Relaxed structures from a DFT study of Ru on In's site in In3AlAs4 (P-43m)

They can include metastable forms and reference structures, such as a clean host or a free molecule. Learned potentials proposed many of the starting structures, and made any amorphous part.

A periodic cell (Al6As24In17Ru, charge +2, net moment 1 μB), relaxed in HSE06:
48
Lattice="-5.9727 -5.9727 5.9727 -5.9727 5.9727 5.9727 -5.9727 0 -11.9455" pbc="T T T"
As -7.282 1.565 -7.547
As -10.567 4.574 -7.347
In -8.968 -2.958 -5.981
Al -11.912 -0.035 -5.956
Al -5.914 0.038 -6.023
In -8.971 3.014 -5.98
As -7.374 -1.405 -4.61
As -10.507 1.412 -4.554
As -4.551 1.457 -4.547
As -10.673 -4.392 -4.404
As -13.248 -1.579 -4.409
Ru -11.966 -2.984 -2.987
In -8.954 -0.042 -3.038
In -2.997 -0.006 -2.998
In -11.952 2.983 -2.998
In -5.996 2.974 -2.967
In -14.955 -0.039 -2.949
As -10.669 -1.578 -1.58
As -4.554 -1.441 -1.454
As -13.402 1.422 -1.434
As -7.438 1.386 -1.442
As -10.512 4.529 -1.445
In -8.954 -3.029 -0.036
Al -12 -0.032 -0.034
Al -5.985 -0.019 -0.02
Al -0.083 0.044 0.035
In -8.951 2.967 0
As -13.396 -1.42 1.438
As -7.425 -1.443 1.393
As -10.516 1.372 1.376
As -4.591 1.429 1.441
As -7.408 4.529 1.436
In -5.967 -3.001 2.943
In -2.99 0.014 2.943
In -11.925 2.975 2.924
In -14.952 0.023 3.012
In -8.967 -0.027 2.976
In -6.005 2.977 3.029
As -7.415 -4.515 4.525
As -4.546 -1.427 4.522
As -13.342 1.43 4.512
As -10.514 -1.44 4.557
As -7.413 1.372 4.576
In -8.984 2.966 5.949
In -8.985 -3.028 5.984
Al -11.955 -0.021 5.973
As -10.497 1.386 7.393
As -7.425 4.527 7.399

A periodic cell (Al6As24In17Ru, charge +1), relaxed in HSE06:
48
Lattice="-5.9727 -5.9727 5.9727 -5.9727 5.9727 5.9727 -5.9727 0 -11.9455" pbc="T T T"
As -7.302 1.566 -7.542
As -10.543 4.575 -7.354
In -8.993 -2.961 -5.975
Al -11.915 -0.037 -5.95
Al -5.934 0.041 -6.022
In -8.949 3.008 -5.985
As -7.397 -1.4 -4.604
As -10.506 1.428 -4.559
As -4.551 1.443 -4.539
As -10.65 -4.395 -4.409
As -13.258 -1.578 -4.412
Ru -11.964 -2.987 -2.988
In -14.927 -0.041 -2.962
In -8.982 -0.042 -3.025
In -2.995 -0.015 -2.996
In -11.955 2.987 -2.995
In -5.997 2.977 -2.973
As -10.66 -1.578 -1.577
As -4.557 -1.451 -1.456
As -13.407 1.435 -1.427
As -7.441 1.388 -1.447
As -10.516 4.529 -1.434
In -8.979 -3.022 -0.044
Al -12.001 -0.036 -0.041
Al -5.988 -0.02 -0.021
Al -0.061 0.044 0.035
In -8.956 2.966 0
As -13.404 -1.41 1.448
As -7.432 -1.45 1.39
As -10.52 1.373 1.381
As -4.578 1.424 1.428
As -7.404 4.521 1.438
In -5.967 -3 2.945
In -11.946 2.973 2.923
In -14.973 0.033 3.007
In -8.968 -0.028 2.976
In -2.968 0.026 2.951
In -5.985 2.974 3.027
As -7.413 -4.529 4.519
As -4.541 -1.414 4.511
As -13.353 1.425 4.524
As -10.507 -1.448 4.558
As -7.411 1.373 4.568
In -8.977 2.964 5.948
In -8.957 -3.019 5.991
Al -11.949 -0.021 5.975
As -10.492 1.387 7.397
As -7.424 4.527 7.39

A periodic cell (Al6As24In17Ru, net moment 1 μB), relaxed in HSE06:
48
Lattice="-5.9727 -5.9727 5.9727 -5.9727 5.9727 5.9727 -5.9727 0 -11.9455" pbc="T T T"
In -8.86 0.065 -8.967
As -7.241 1.613 -7.529
As -10.454 -1.396 -7.435
As -10.484 4.524 -7.39
In -8.976 -2.991 -5.975
Al -5.949 0.057 -5.999
In -8.896 2.984 -5.976
Al -11.884 -0.062 -5.921
As -7.412 -1.397 -4.576
As -13.355 4.532 -4.551
As -10.643 -4.46 -4.518
As -10.472 1.428 -4.54
As -4.538 1.44 -4.51
As -13.184 -1.623 -4.389
Ru -11.813 -3.003 -2.972
In -5.983 -2.968 -2.997
In -14.842 -0.087 -2.978
In -9.014 -0.073 -2.963
In -2.975 -0.013 -2.982
In -11.926 2.983 -2.983
In -5.983 2.982 -2.945
As -10.686 -1.515 -1.446
As -4.53 -1.446 -1.421
As -13.37 1.429 -1.416
As -7.43 1.385 -1.428
As -10.507 4.544 -1.415
In -8.99 -2.987 -0.011
Al -11.965 0.011 0.044
Al -5.965 -0.013 0.007
In -8.947 2.976 0.011
As -7.405 -1.446 1.428
As -4.524 1.418 1.43
As -13.39 -1.406 1.484
As -10.5 1.427 1.456
As -7.383 4.516 1.454
In -5.925 -2.989 2.972
In -8.946 -0.019 3.01
In -14.995 0.057 2.985
In -5.948 2.948 3.018
As -7.38 -4.538 4.52
As -13.377 1.435 4.548
As -10.483 -1.452 4.586
As -7.374 1.373 4.594
In -8.89 -3.003 6.018
Al -11.935 -0.005 5.989
In -8.948 2.959 5.983
As -10.458 1.377 7.431
Al -11.94 -0.008 11.922

A periodic cell (Al6As24In17Ru, charge -1, net moment 2 μB), relaxed in HSE06:
48
Lattice="-5.9727 -5.9727 5.9727 -5.9727 5.9727 5.9727 -5.9727 0 -11.9455" pbc="T T T"
In -8.858 0.042 -8.93
As -7.219 1.496 -7.459
Al -11.921 0.023 -5.984
In -8.862 2.956 -6.006
In -9.053 -3.016 -5.939
Al -5.998 -0.019 -5.944
As -10.484 1.456 -4.559
As -10.694 -4.473 -4.476
As -13.166 -1.487 -4.475
As -7.463 -1.445 -4.528
As -4.553 1.43 -4.526
Ru -11.954 -2.99 -2.986
In -6.011 -2.988 -2.979
In -9.054 -0.055 -2.951
In -14.837 -0.049 -3.023
In -2.981 0.005 -2.986
In -11.942 2.983 -2.983
In -5.982 2.991 -2.965
As -10.731 -1.496 -1.502
As -16.423 -1.442 -1.442
As -4.548 -1.433 -1.435
As -7.427 1.401 -1.437
As -13.404 1.456 -1.41
As -10.52 4.536 -1.408
In -9.058 -2.953 -0.059
Al -17.884 -0.016 -0.021
Al -11.97 0.017 0.011
Al -5.965 0.009 0.008
In -8.952 2.976 0.004
As -7.427 -1.443 1.399
As -10.521 1.438 1.448
As -4.489 1.427 1.425
As -7.391 4.536 1.435
As -13.392 -1.402 1.466
In -5.956 -2.977 2.964
In -15.025 0.043 2.957
In -8.957 -0.008 2.985
In -5.924 2.985 2.978
As -7.381 -4.541 4.527
As -4.522 -1.398 4.511
As -13.421 1.429 4.547
As -7.392 1.44 4.521
As -10.49 -1.441 4.572
In -8.857 -2.953 6.026
Al -11.951 0.01 5.967
In -8.96 2.977 5.966
As -10.489 1.405 7.408
As -7.391 4.533 7.383

A periodic cell (Al6As24In17Ru, net moment 1 μB), relaxed in HSE06:
48
Lattice="-5.9727 -5.9727 5.9727 -5.9727 5.9727 5.9727 -5.9727 0 -11.9455" pbc="T T T"
In -8.885 0.086 -8.976
As -7.291 1.619 -7.486
As -10.515 4.535 -7.397
In -8.98 -2.987 -6.019
Al -11.916 -0.062 -5.953
Al -5.979 0.056 -5.998
In -8.956 2.984 -5.959
As -7.432 -1.411 -4.59
As -10.647 -4.412 -4.541
As -10.518 1.415 -4.544
As -4.562 1.44 -4.52
As -13.214 -1.623 -4.438
Ru -11.896 -3.03 -2.996
In -5.999 -2.984 -3.022
In -14.867 -0.097 -3.001
In -9.05 -0.096 -2.984
In -2.999 -0.018 -3.001
In -11.955 2.99 -2.998
In -6.015 2.984 -2.965
As -10.716 -1.571 -1.488
As -7.465 1.378 -1.457
As -4.554 -1.452 -1.443
As -13.388 1.418 -1.446
As -10.537 4.556 -1.432
In -9.01 -2.995 -0.022
Al -11.997 -0.025 0.006
Al -5.992 -0.011 -0.018
In -8.976 2.975 -0.018
As -7.428 -1.443 1.406
As -1.433 -1.422 1.409
As -10.529 1.41 1.413
As -4.554 1.424 1.411
As -7.41 4.513 1.43
As -13.431 -1.402 1.473
In -5.948 -2.987 2.948
In -8.972 -0.014 2.983
In -15.026 0.079 2.971
In -5.974 2.958 3.003
As -7.407 -4.536 4.494
As -4.505 -1.394 4.483
As -13.394 1.435 4.534
As -10.514 -1.446 4.559
As -7.403 1.38 4.57
Al -5.992 -5.952 5.941
In -8.927 -3.006 5.981
Al -11.958 -0.006 5.972
In -8.967 2.967 5.97
As -10.478 1.376 7.413

A periodic cell (Al6As24In17Ru, charge +3), relaxed in HSE06:
48
Lattice="-5.9727 -5.9727 5.9727 -5.9727 5.9727 5.9727 -5.9727 0 -11.9455" pbc="T T T"
As -7.417 -1.426 -10.49
As -7.235 1.59 -7.545
As -10.512 -1.425 -7.395
In -8.927 -2.939 -5.964
Al -5.877 0.055 -6.02
In -8.987 3.037 -5.979
Al -11.902 -0.018 -5.946
As -7.332 -1.389 -4.607
As -10.494 1.414 -4.54
As -4.536 1.493 -4.549
As -10.701 -4.365 -4.388
As -13.217 -1.569 -4.387
Ru -11.959 -2.967 -2.978
In -8.919 -0.034 -3.043
In -2.987 0.017 -2.988
In -11.941 2.987 -2.992
In -5.984 2.986 -2.957
In -14.972 -0.03 -2.924
As -10.678 -1.57 -1.584
As -10.497 4.547 -1.459
As -4.54 -1.418 -1.44
As -13.39 1.424 -1.43
As -7.425 1.398 -1.436
In -8.918 -3.016 -0.029
Al -11.986 -0.017 -0.024
Al -5.976 -0.005 -0.005
Al -0.099 0.065 0.048
In -8.938 2.981 0.002
As -13.378 -1.419 1.431
As -7.411 -1.425 1.409
As -10.503 1.388 1.378
As -7.404 4.55 1.443
As -4.6 1.448 1.468
In -11.892 2.994 2.934
In -5.957 -2.985 2.958
In -14.911 0.031 3.017
In -8.959 -0.009 2.987
In -3.009 0.021 2.952
In -6.02 2.996 3.041
As -7.412 -4.477 4.547
As -13.319 1.452 4.507
As -10.509 -1.421 4.565
As -7.408 1.388 4.598
As -4.617 4.591 4.614
In -9.007 -3.017 5.998
Al -11.949 -0.006 5.98
In -8.984 2.981 5.968
As -10.495 1.398 7.408

A periodic cell (Al6As24In17Ru, charge -3, net moment 2 μB), relaxed in HSE06:
48
Lattice="-5.9727 -5.9727 5.9727 -5.9727 5.9727 5.9727 -5.9727 0 -11.9455" pbc="T T T"
In -8.85 0.07 -8.865
As -7.146 1.618 -7.61
As -10.508 -1.4 -7.404
In -8.844 2.873 -6.061
Al -6.076 0.045 -6.019
In -9.067 -3.047 -5.928
Al -11.985 -0.064 -5.9
As -10.505 1.434 -4.567
As -10.687 -4.539 -4.536
As -7.486 -1.415 -4.545
As -4.572 1.413 -4.549
As -13.117 -1.631 -4.347
In -14.811 -0.096 -3.073
Ru -11.66 -2.984 -2.987
In -6.047 -2.943 -2.968
In -2.993 0.014 -2.993
In -11.952 2.965 -2.996
In -9.077 -0.051 -2.923
As -16.416 -1.483 -1.474
As -10.704 -1.436 -1.427
As -4.558 -1.418 -1.419
As -13.409 1.444 -1.421
As -7.417 1.427 -1.444
As -10.546 4.555 -1.421
In -9.072 -2.921 -0.047
Al -11.957 0.05 0.039
Al -5.98 0.028 0.024
In -8.973 2.994 -0.014
As -13.399 -1.427 1.429
As -7.421 -1.436 1.426
As -1.436 -1.428 1.42
As -4.479 1.412 1.418
As -7.398 4.534 1.432
As -10.53 1.49 1.484
In -15.031 0.028 2.909
In -11.949 -2.965 2.984
In -5.961 -2.975 2.999
In -8.965 0.013 2.997
In -5.923 2.953 2.968
As -7.402 -4.552 4.545
As -13.457 1.44 4.536
As -10.504 -1.429 4.568
As -7.389 1.423 4.551
Al -5.925 5.908 5.913
Al -11.969 0.03 5.953
In -8.967 2.975 5.98
In -8.844 -2.903 6.064
As -10.514 1.411 7.417

A periodic cell (Al6As24In17Ru, charge -2, net moment 3 μB), relaxed in HSE06:
48
Lattice="-5.9727 -5.9727 5.9727 -5.9727 5.9727 5.9727 -5.9727 0 -11.9455" pbc="T T T"
In -8.895 0.021 -8.883
As -7.268 1.505 -7.487
As -10.499 -1.432 -7.379
Al -6.01 0.005 -5.982
In -8.889 2.917 -6.011
In -9.005 -3.056 -5.919
Al -11.958 -0.029 -5.928
As -7.426 -1.441 -4.533
As -10.493 1.425 -4.538
As -4.531 1.418 -4.544
As -13.365 4.542 -4.531
As -10.628 -4.466 -4.44
As -13.243 -1.526 -4.446
Ru -11.934 -2.989 -2.978
In -5.995 -2.991 -2.977
In -14.858 -0.056 -3.022
In -2.977 0.002 -2.977
In -11.934 2.969 -2.977
In -9.01 -0.057 -2.934
As -10.627 -1.525 -1.509
As -16.441 -1.439 -1.42
As -4.539 -1.438 -1.418
As -13.374 1.424 -1.415
As -7.394 1.417 -1.434
As -10.506 4.544 -1.421
In -9.006 -2.943 -0.042
Al -17.861 0.005 0.031
Al -11.911 -0.03 -0.024
Al -5.959 0.011 0.026
In -8.951 2.977 -0.002
As -13.37 -1.434 1.426
As -7.399 -1.443 1.436
As -10.511 1.431 1.445
As -4.494 1.419 1.446
As -7.387 4.533 1.44
In -14.975 0.022 2.928
In -11.937 -2.987 2.979
In -5.959 -2.987 3.013
In -8.949 -0.001 2.997
In -5.927 2.983 2.997
As -13.402 1.419 4.547
As -7.384 1.431 4.548
As -7.392 -4.556 4.563
As -10.501 -1.441 4.558
In -8.891 -2.943 6.03
Al -11.941 0.011 5.97
In -8.947 2.977 5.991
As -10.503 1.418 7.426

A periodic cell (Al6As24In17Ru, charge -1), relaxed in HSE06:
48
Lattice="-5.9727 -5.9727 5.9727 -5.9727 5.9727 5.9727 -5.9727 0 -11.9455" pbc="T T T"
In -8.831 0.078 -8.945
As -7.164 1.656 -7.623
As -10.465 -1.385 -7.44
As -10.456 4.472 -7.437
In -9.039 -3.017 -5.959
Al -6.008 0.073 -6.03
In -8.838 2.938 -6.026
Al -11.905 -0.088 -5.888
As -10.715 -4.548 -4.587
As -7.465 -1.385 -4.575
As -10.468 1.437 -4.557
As -4.569 1.433 -4.523
As -13.108 -1.675 -4.317
Ru -11.608 -2.998 -2.971
In -6.035 -2.934 -2.976
In -14.803 -0.115 -3.007
In -2.996 -0.002 -2.991
In -11.939 2.973 -2.993
In -9.065 -0.069 -2.927
In -5.99 2.987 -2.941
As -10.757 -1.426 -1.375
As -4.546 -1.435 -1.415
As -13.392 1.441 -1.406
As -7.441 1.392 -1.422
As -10.534 4.544 -1.412
In -9.048 -2.944 -0.022
Al -5.976 -0.005 0.016
In -8.963 2.987 0.01
Al -11.972 0.083 0.107
As -7.421 -1.445 1.431
As -4.504 1.405 1.417
As -13.399 -1.408 1.484
As -10.506 1.482 1.512
As -7.392 4.517 1.456
In -15.042 0.049 2.948
In -5.935 -2.989 2.978
In -8.96 -0.018 3.025
In -5.944 2.917 2.996
As -7.392 -4.549 4.519
As -13.436 1.443 4.545
As -10.487 -1.46 4.606
As -7.376 1.363 4.601
Al -5.96 5.886 5.879
Al -11.958 0.007 5.979
In -8.969 2.946 5.98
In -8.838 -2.972 6.063
As -10.473 1.368 7.435
As -7.399 4.52 7.378

A periodic cell (Al6As24In17Ru, charge +2, net moment 1 μB), relaxed in DD-RSH-CAM:
48
Lattice="-5.9727 -5.9727 5.9727 -5.9727 5.9727 5.9727 -5.9727 0 -11.9455" pbc="T T T"
As -7.267 1.571 -7.555
In -8.971 -2.956 -5.971
Al -11.905 -0.035 -5.953
Al -5.908 0.044 -6.028
In -8.967 3.018 -5.992
As -7.367 -1.398 -4.616
As -10.5 1.416 -4.559
As -4.552 1.459 -4.547
As -10.689 -4.386 -4.395
As -13.231 -1.583 -4.405
Ru -11.968 -2.983 -2.987
In -8.958 -0.05 -3.042
In -2.996 -0.005 -2.998
In -11.953 2.979 -2.998
In -5.997 2.977 -2.965
In -14.951 -0.048 -2.945
As -10.685 -1.583 -1.587
As -4.554 -1.442 -1.452
As -13.407 1.423 -1.43
As -7.44 1.381 -1.446
As -10.513 4.53 -1.448
In -8.957 -3.033 -0.045
Al -12.006 -0.035 -0.037
Al -5.988 -0.022 -0.021
Al -0.089 0.051 0.04
In -8.953 2.965 -0.003
As -13.4 -1.418 1.437
As -7.429 -1.445 1.389
As -1.451 -1.445 1.428
As -10.521 1.367 1.37
As -4.6 1.427 1.441
As -7.408 4.528 1.434
In -5.964 -2.998 2.942
In -2.989 0.021 2.94
In -11.923 2.977 2.92
In -14.953 0.029 3.013
In -8.968 -0.028 2.976
In -6.008 2.979 3.033
As -7.413 -4.512 4.525
As -4.541 -1.424 4.523
As -13.336 1.429 4.512
As -10.51 -1.442 4.564
As -7.41 1.367 4.581
As -4.602 4.581 4.604
In -8.982 -3.032 5.994
Al -11.953 -0.022 5.976
In -8.983 2.963 5.952
As -10.494 1.379 7.397

A periodic cell (Al6As24In17Ru, charge +1), relaxed in DD-RSH-CAM:
48
Lattice="-5.9727 -5.9727 5.9727 -5.9727 5.9727 5.9727 -5.9727 0 -11.9455" pbc="T T T"
As -7.296 1.571 -7.548
As -10.55 4.581 -7.35
In -8.996 -2.961 -5.967
Al -5.936 0.047 -6.028
In -8.946 3.011 -5.996
Al -11.912 -0.04 -5.946
As -7.393 -1.396 -4.608
As -10.502 1.431 -4.565
As -4.554 1.443 -4.542
As -10.656 -4.389 -4.402
As -13.25 -1.581 -4.409
Ru -11.965 -2.987 -2.988
In -14.921 -0.048 -2.959
In -8.987 -0.048 -3.029
In -2.996 -0.013 -2.997
In -11.955 2.983 -2.995
In -5.997 2.98 -2.972
As -10.666 -1.582 -1.582
As -4.558 -1.45 -1.453
As -7.443 1.384 -1.451
As -13.41 1.436 -1.422
As -10.518 4.529 -1.433
In -8.985 -3.024 -0.05
Al -12.002 -0.041 -0.046
Al -5.991 -0.02 -0.022
Al -0.06 0.052 0.042
In -8.959 2.962 -0.002
As -7.434 -1.452 1.387
As -13.407 -1.407 1.446
As -10.526 1.368 1.379
As -4.584 1.423 1.428
As -7.405 4.521 1.435
In -5.964 -2.997 2.947
In -2.965 0.032 2.948
In -11.945 2.975 2.922
In -14.977 0.037 3.007
In -8.968 -0.03 2.976
In -5.986 2.976 3.029
As -7.409 -4.53 4.52
As -4.537 -1.41 4.512
As -13.351 1.424 4.524
As -10.505 -1.45 4.565
As -7.406 1.368 4.571
In -8.951 -3.023 5.999
Al -11.948 -0.02 5.976
In -8.975 2.961 5.951
As -10.49 1.382 7.401
As -7.421 4.527 7.39

A periodic cell (Al6As24In17Ru, net moment 1 μB), relaxed in DD-RSH-CAM:
48
Lattice="-5.9727 -5.9727 5.9727 -5.9727 5.9727 5.9727 -5.9727 0 -11.9455" pbc="T T T"
In -8.857 0.068 -8.965
As -7.234 1.615 -7.528
As -10.454 -1.392 -7.433
As -10.485 4.524 -7.389
In -8.979 -2.994 -5.974
Al -5.95 0.06 -6.001
In -8.894 2.983 -5.976
Al -11.883 -0.064 -5.919
As -7.411 -1.393 -4.581
As -13.352 4.536 -4.555
As -10.653 -4.462 -4.524
As -10.472 1.425 -4.543
As -4.541 1.438 -4.513
As -13.177 -1.623 -4.391
Ru -11.81 -3.001 -2.971
In -5.986 -2.967 -2.998
In -14.838 -0.09 -2.978
In -9.018 -0.078 -2.96
In -2.976 -0.013 -2.982
In -11.925 2.983 -2.984
In -5.984 2.981 -2.944
As -10.696 -1.511 -1.439
As -4.533 -1.444 -1.419
As -13.367 1.428 -1.414
As -7.43 1.38 -1.426
As -10.51 4.548 -1.413
In -8.992 -2.984 -0.013
Al -11.965 0.014 0.048
Al -5.965 -0.013 0.007
In -8.947 2.976 0.01
As -7.402 -1.444 1.424
As -4.526 1.415 1.427
As -13.389 -1.403 1.484
As -10.502 1.427 1.456
As -7.379 4.518 1.451
In -5.923 -2.988 2.972
In -8.945 -0.02 3.01
In -14.999 0.061 2.981
In -5.949 2.946 3.019
As -7.377 -4.54 4.522
As -13.376 1.432 4.549
As -10.485 -1.45 4.591
As -7.371 1.368 4.599
In -8.887 -3.002 6.02
Al -11.936 -0.005 5.989
In -8.948 2.958 5.983
As -10.459 1.371 7.43
Al -11.938 -0.01 11.919

A periodic cell (Al6As24In17Ru, charge -1, net moment 2 μB), relaxed in DD-RSH-CAM:
48
Lattice="-5.9727 -5.9727 5.9727 -5.9727 5.9727 5.9727 -5.9727 0 -11.9455" pbc="T T T"
In -8.855 0.044 -8.927
As -7.209 1.488 -7.452
Al -11.92 0.028 -5.989
In -8.858 2.952 -6.007
In -9.058 -3.02 -5.938
Al -5.999 -0.024 -5.939
As -10.485 1.455 -4.563
As -10.703 -4.481 -4.483
As -13.158 -1.477 -4.485
As -7.464 -1.446 -4.528
As -4.555 1.427 -4.53
Ru -11.954 -2.986 -2.986
In -6.012 -2.989 -2.977
In -14.834 -0.05 -3.026
In -2.98 0.006 -2.986
In -11.942 2.984 -2.983
In -5.982 2.991 -2.965
In -9.057 -0.056 -2.949
As -10.739 -1.486 -1.492
As -16.422 -1.443 -1.442
As -4.551 -1.431 -1.432
As -7.425 1.396 -1.436
As -13.403 1.455 -1.407
As -10.521 4.539 -1.405
In -9.06 -2.951 -0.061
Al -17.883 -0.021 -0.027
Al -11.972 0.023 0.017
Al -5.964 0.009 0.008
In -8.951 2.976 0.003
As -7.425 -1.442 1.395
As -10.521 1.438 1.448
As -4.489 1.423 1.422
As -7.388 4.539 1.433
As -13.39 -1.399 1.465
In -5.956 -2.977 2.964
In -15.028 0.045 2.954
In -8.958 -0.01 2.985
In -5.923 2.985 2.976
As -7.379 -4.544 4.531
As -4.524 -1.395 4.512
As -7.392 1.44 4.52
As -10.493 -1.44 4.576
As -13.421 1.425 4.55
In -8.855 -2.95 6.027
Al -11.952 0.01 5.967
In -8.961 2.978 5.966
As -10.491 1.401 7.406
As -7.389 4.536 7.38

A periodic cell (Al6As24In17Ru, net moment 1 μB), relaxed in DD-RSH-CAM:
48
Lattice="-5.9727 -5.9727 5.9727 -5.9727 5.9727 5.9727 -5.9727 0 -11.9455" pbc="T T T"
In -8.881 0.091 -8.974
As -7.285 1.623 -7.481
As -10.516 4.536 -7.395
In -8.98 -2.99 -6.021
Al -11.916 -0.065 -5.951
Al -5.981 0.058 -5.998
In -8.956 2.983 -5.957
As -7.431 -1.407 -4.594
As -10.656 -4.411 -4.549
As -10.521 1.411 -4.546
As -4.565 1.438 -4.523
As -13.207 -1.625 -4.441
Ru -11.894 -3.029 -2.995
In -6.001 -2.984 -3.023
In -14.863 -0.102 -3.003
In -9.055 -0.103 -2.982
In -2.999 -0.018 -3.002
In -11.955 2.991 -2.999
In -6.017 2.984 -2.964
As -10.725 -1.569 -1.48
As -7.465 1.372 -1.456
As -4.557 -1.45 -1.44
As -13.384 1.414 -1.445
As -10.54 4.561 -1.43
In -9.011 -2.994 -0.024
Al -11.998 -0.024 0.009
Al -5.992 -0.011 -0.019
In -8.976 2.975 -0.02
As -7.425 -1.44 1.402
As -1.43 -1.418 1.406
As -10.531 1.408 1.41
As -4.556 1.421 1.408
As -7.406 4.515 1.427
As -13.431 -1.398 1.474
In -5.946 -2.987 2.948
In -8.971 -0.014 2.983
In -15.032 0.084 2.967
In -5.974 2.957 3.005
As -7.404 -4.538 4.496
As -4.505 -1.39 4.484
As -13.393 1.432 4.536
As -10.516 -1.444 4.563
As -7.4 1.375 4.575
Al -5.989 -5.953 5.938
In -8.926 -3.005 5.982
Al -11.958 -0.005 5.972
In -8.967 2.967 5.972
As -10.479 1.37 7.412

A periodic cell (Al6As24In17Ru, charge +3), relaxed in DD-RSH-CAM:
48
Lattice="-5.9727 -5.9727 5.9727 -5.9727 5.9727 5.9727 -5.9727 0 -11.9455" pbc="T T T"
As -7.412 -1.421 -10.491
As -7.228 1.595 -7.547
As -10.514 -1.421 -7.39
In -8.931 -2.945 -5.956
Al -5.881 0.059 -6.025
In -8.983 3.031 -5.986
Al -11.904 -0.024 -5.939
As -7.33 -1.383 -4.613
As -4.541 1.493 -4.555
As -10.495 1.41 -4.543
As -10.708 -4.359 -4.386
As -13.209 -1.573 -4.382
Ru -11.958 -2.967 -2.978
In -8.926 -0.042 -3.039
In -2.987 0.02 -2.988
In -11.941 2.982 -2.992
In -5.987 2.987 -2.958
In -14.965 -0.039 -2.928
As -10.686 -1.574 -1.588
As -10.501 4.553 -1.458
As -4.544 -1.415 -1.437
As -13.39 1.421 -1.426
As -7.423 1.393 -1.434
In -8.924 -3.009 -0.038
Al -11.983 -0.023 -0.031
Al -5.975 -0.003 -0.004
In -8.941 2.98 -0.001
Al -0.094 0.07 0.053
As -13.377 -1.415 1.426
As -7.408 -1.424 1.404
As -10.508 1.381 1.373
As -7.4 4.552 1.44
As -4.601 1.446 1.466
In -11.894 2.995 2.931
In -5.955 -2.984 2.959
In -14.916 0.038 3.009
In -8.959 -0.01 2.987
In -3.004 0.027 2.96
In -6.018 2.996 3.045
As -13.317 1.45 4.508
As -7.408 -4.477 4.552
As -10.512 -1.42 4.57
As -7.402 1.381 4.604
As -4.619 4.597 4.62
In -9.001 -3.01 6.006
Al -11.95 -0.004 5.98
In -8.982 2.98 5.971
As -10.496 1.393 7.407

A periodic cell (Al6As24In17Ru, charge -3, net moment 2 μB), relaxed in DD-RSH-CAM:
48
Lattice="-5.9727 -5.9727 5.9727 -5.9727 5.9727 5.9727 -5.9727 0 -11.9455" pbc="T T T"
In -8.848 0.07 -8.862
As -7.143 1.616 -7.609
As -10.512 -1.394 -7.4
In -8.843 2.869 -6.061
Al -6.086 0.045 -6.02
In -9.068 -3.049 -5.931
Al -11.993 -0.064 -5.9
As -10.51 1.432 -4.572
As -4.576 1.408 -4.555
As -10.687 -4.541 -4.538
As -7.488 -1.414 -4.546
As -13.113 -1.63 -4.348
In -14.809 -0.095 -3.077
Ru -11.653 -2.985 -2.987
In -6.048 -2.942 -2.966
In -2.993 0.015 -2.994
In -11.952 2.966 -2.996
In -9.078 -0.048 -2.921
As -16.413 -1.482 -1.472
As -10.706 -1.434 -1.426
As -4.56 -1.416 -1.416
As -13.406 1.44 -1.419
As -7.413 1.424 -1.443
As -10.552 4.56 -1.416
In -9.073 -2.919 -0.046
Al -5.979 0.028 0.024
Al -11.954 0.051 0.04
In -8.973 2.995 -0.015
As -13.397 -1.425 1.425
As -7.418 -1.434 1.423
As -1.433 -1.424 1.416
As -4.476 1.408 1.413
As -7.396 4.536 1.43
As -10.532 1.49 1.485
In -15.032 0.026 2.908
In -11.949 -2.965 2.981
In -5.962 -2.976 3.002
In -8.965 0.012 2.997
In -5.92 2.953 2.966
As -13.458 1.437 4.54
As -7.401 -4.555 4.551
As -10.508 -1.428 4.572
As -7.386 1.423 4.55
Al -5.92 5.907 5.913
Al -11.971 0.031 5.953
In -8.967 2.974 5.981
In -8.842 -2.899 6.065
As -10.518 1.408 7.416

A periodic cell (Al6As24In17Ru, charge -2, net moment 3 μB), relaxed in DD-RSH-CAM:
48
Lattice="-5.9727 -5.9727 5.9727 -5.9727 5.9727 5.9727 -5.9727 0 -11.9455" pbc="T T T"
In -8.895 0.019 -8.881
As -7.269 1.496 -7.478
As -10.503 -1.429 -7.376
Al -6.014 0.002 -5.979
In -8.89 2.914 -6.008
In -9.004 -3.058 -5.922
Al -11.962 -0.026 -5.931
As -13.245 -1.517 -4.455
As -7.427 -1.441 -4.533
As -10.497 1.422 -4.54
As -4.533 1.413 -4.549
As -13.362 4.545 -4.536
As -10.627 -4.474 -4.448
Ru -11.934 -2.989 -2.978
In -5.997 -2.991 -2.974
In -14.858 -0.053 -3.025
In -2.977 0.002 -2.977
In -11.934 2.971 -2.977
In -9.009 -0.054 -2.932
As -10.625 -1.516 -1.499
As -16.441 -1.439 -1.419
As -4.541 -1.436 -1.415
As -13.369 1.421 -1.413
As -7.389 1.416 -1.431
As -10.509 4.547 -1.417
In -9.005 -2.941 -0.04
Al -17.857 0.002 0.028
Al -11.907 -0.026 -0.02
Al -5.958 0.011 0.026
In -8.951 2.977 -0.002
As -13.367 -1.431 1.423
As -7.394 -1.441 1.434
As -10.512 1.432 1.447
As -4.494 1.415 1.442
As -7.385 4.535 1.437
In -14.974 0.02 2.926
In -11.936 -2.988 2.977
In -5.959 -2.988 3.015
In -8.949 -0.002 2.997
In -5.926 2.983 2.994
As -7.382 1.432 4.546
As -7.39 -4.561 4.568
As -10.505 -1.439 4.56
As -13.402 1.415 4.551
In -8.892 -2.941 6.028
Al -11.942 0.011 5.971
In -8.947 2.977 5.992
As -10.508 1.416 7.423
